Relaxed surfaces of TaRu3 (P63/mmc)

Miller indices refer to the conventional cell with roughly a = 5.5 Å, c = 4.5 Å. A slab's termination, or an adsorbate's site, needn't be the most stable one. Unless it was free, the lattice is the bulk crystal's, which may come from another functional.

A (0001) slab (12 Ru and 4 Ta atoms), relaxed in RPBE:
16
Lattice="5.6163 0 0 -2.8082 4.8639 0 0 0 21.5055" pbc="T T F"
Ru 1.393 0.804 7.486
Ru 4.224 0.804 7.486
Ru 2.808 3.256 7.486
Ta 0 3.243 7.626
Ta 2.808 1.621 9.534
Ru 0 1.623 9.639
Ru -1.403 4.052 9.639
Ru 1.403 4.052 9.639
Ru 1.406 0.811 11.866
Ru 4.211 0.811 11.866
Ru 2.808 3.241 11.866
Ta 0 3.243 11.971
Ta 2.808 1.621 13.88
Ru 0 1.608 14.02
Ru -1.415 4.06 14.02
Ru 1.415 4.06 14.02

A (0001) slab with CO added as an adsorbate (1 C, 1 O, 12 Ru and 4 Ta atoms), relaxed in RPBE with the first 8 atoms held:
18
Lattice="5.6163 0 0 -2.8082 4.8639 0 0 0 21.5055" pbc="T T F"
Ru 1.393 0.804 6.236
Ru 4.224 0.804 6.236
Ru 2.808 3.256 6.236
Ta 0 3.243 6.376
Ta 2.808 1.621 8.284
Ru 0 1.623 8.389
Ru -1.403 4.052 8.389
Ru 1.403 4.052 8.389
Ru 1.407 0.811 10.594
Ru 4.208 0.811 10.594
Ru 2.808 3.236 10.595
Ta 0 3.241 10.742
Ta 2.808 1.618 12.602
Ru 0 1.582 12.824
Ru -1.436 4.069 12.823
Ru 1.435 4.068 12.823
C -0.002 3.237 14.127
O 0.004 3.242 15.336

A (0001) slab with CO added as an adsorbate (1 C, 1 O, 12 Ru and 4 Ta atoms), relaxed in RPBE with the first 8 atoms held:
18
Lattice="5.6163 0 0 -2.8082 4.8639 0 0 0 21.5055" pbc="T T F"
Ru 1.393 0.804 6.236
Ru 4.224 0.804 6.236
Ru 2.808 3.256 6.236
Ta 0 3.243 6.376
Ta 2.808 1.621 8.284
Ru 0 1.623 8.389
Ru -1.403 4.052 8.389
Ru 1.403 4.052 8.389
Ru 1.392 0.809 10.596
Ru 4.204 0.816 10.603
Ru 2.804 3.255 10.596
Ta 0.008 3.239 10.757
Ta 2.808 1.624 12.61
Ru 0.011 1.609 12.766
Ru 1.416 4.048 12.768
Ru -1.427 4.067 12.908
C -1.083 3.859 14.763
O -0.882 3.733 15.907
